Relaxed point defects in CdCa3O4 (I4/mmm)

Each is one defect in a periodic cell, named by the atoms that it adds and removes. Nearby atoms may have rearranged, and its site needn't be the most stable one. Unless it was free, the lattice is the bulk crystal's, which may come from another functional.

One Cd vacancy (Ca48Cd15O64, charge -2), relaxed in r2SCAN:
127
Lattice="0 -9.5452 -9.5162 -9.5452 0 -9.5162 9.5452 0 -9.5162" pbc="T T T"
Ca 0 -7.213 -26.213
Cd -2.379 -7.167 -23.799
O 0 -7.152 -23.779
Cd 2.379 -7.167 -23.798
O 0 -4.787 -21.452
Ca -4.781 -7.165 -21.405
O -2.387 -7.159 -21.393
Ca 0 -7.15 -21.414
O 2.387 -7.159 -21.393
Ca 4.782 -7.165 -21.405
Ca -2.381 -4.765 -21.405
Ca 2.38 -4.764 -21.405
Ca -2.395 -7.15 -19.032
O 0 -7.15 -19.032
O -4.764 -7.131 -19.032
Ca 2.396 -7.15 -19.032
O 4.764 -7.132 -19.032
O -2.414 -4.782 -19.032
Cd 0 -4.783 -19.032
O 2.414 -4.782 -19.032
O -0.001 -2.558 -19.032
O -7.159 -7.16 -16.667
Ca -4.782 -7.165 -16.659
O -2.387 -7.159 -16.671
Ca 0 -7.15 -16.651
O 2.387 -7.159 -16.671
Ca 4.782 -7.165 -16.659
O 7.159 -7.16 -16.667
Ca -2.381 -4.764 -16.659
Ca 2.381 -4.764 -16.659
O -2.386 -2.387 -16.667
O 2.386 -2.387 -16.667
Ca 0 -2.332 -16.696
Ca -2.332 -0.001 -16.696
Ca 2.332 -0.001 -16.696
O -4.773 -4.773 -16.617
O 0 -4.788 -16.612
O 4.773 -4.773 -16.617
O 0 0 -16.483
O -4.773 -7.155 -14.274
Cd -2.379 -7.167 -14.266
O 0 -7.152 -14.285
Cd 2.379 -7.167 -14.266
O 4.773 -7.155 -14.274
O -7.155 -4.773 -14.274
Ca -4.773 -4.773 -14.274
O -2.39 -4.773 -14.274
Ca 0 -4.773 -14.274
O 2.39 -4.773 -14.274
Ca 4.773 -4.773 -14.274
O 7.155 -4.773 -14.274
O -4.773 -2.391 -14.274
Cd -2.379 -2.38 -14.282
O 0 -2.395 -14.262
Cd 2.379 -2.379 -14.282
O 4.773 -2.391 -14.274
O -2.394 -0.001 -14.262
Ca 0 -0.001 -14.254
O 2.394 -0.001 -14.262
O -2.386 -7.16 -11.881
Ca 0 -7.213 -11.851
O 2.386 -7.16 -11.881
O -4.773 -4.773 -11.931
Ca -2.381 -4.783 -11.888
O 0 -4.758 -11.936
Ca 2.38 -4.782 -11.889
O 4.772 -4.773 -11.931
O -7.159 -2.387 -11.881
Ca -4.782 -2.381 -11.888
O -2.387 -2.388 -11.877
Ca 0 -2.395 -11.897
O 2.387 -2.388 -11.877
Ca 4.782 -2.381 -11.889
O 7.159 -2.387 -11.881
O -4.758 0 -11.936
Ca -2.395 -0.001 -11.897
O 0 0 -11.878
Ca 2.395 -0.001 -11.897
O 4.758 0 -11.936
Ca -2.337 -7.208 -9.516
Ca 2.338 -7.207 -9.516
O 0 -6.988 -9.516
Cd -4.773 -4.773 -9.516
O -2.414 -4.764 -9.516
Cd 0 -4.763 -9.516
O 2.414 -4.764 -9.516
Cd 4.773 -4.773 -9.516
O -4.764 -2.414 -9.516
Ca -2.396 -2.396 -9.516
O 0 -2.396 -9.516
Ca 2.395 -2.395 -9.516
O 4.764 -2.415 -9.516
Ca -7.208 -2.338 -9.516
Ca 7.207 -2.339 -9.516
O -6.988 0 -9.516
Cd -4.763 0 -9.516
O -2.396 0 -9.516
Cd 0 -0.001 -9.516
O 2.396 0 -9.516
Cd 4.763 -0.001 -9.516
O 6.988 -0.001 -9.516
O -2.387 -2.387 -7.155
O 2.387 -2.387 -7.155
O 0 0 -7.154
Ca -2.381 -4.782 -7.143
O 0 -4.758 -7.096
Ca 2.381 -4.782 -7.143
Ca -4.782 -2.381 -7.143
Ca 0 -2.395 -7.134
Ca 4.782 -2.381 -7.143
O -4.758 0 -7.096
Ca -2.395 -0.001 -7.134
Ca 2.395 -0.001 -7.134
O 4.758 -0.001 -7.095
Ca 0 -4.773 -4.758
O 0 -2.395 -4.769
Ca -4.773 -0.001 -4.758
O -2.394 -0.001 -4.769
Ca 0 -0.001 -4.778
O 2.394 0 -4.769
Ca 4.773 -0.001 -4.758
Cd -2.379 -2.38 -4.75
Cd 2.379 -2.379 -4.749
O 0 0 -2.549
Ca 0 -2.332 -2.335
Ca -2.332 -0.001 -2.335
Ca 2.332 -0.001 -2.335
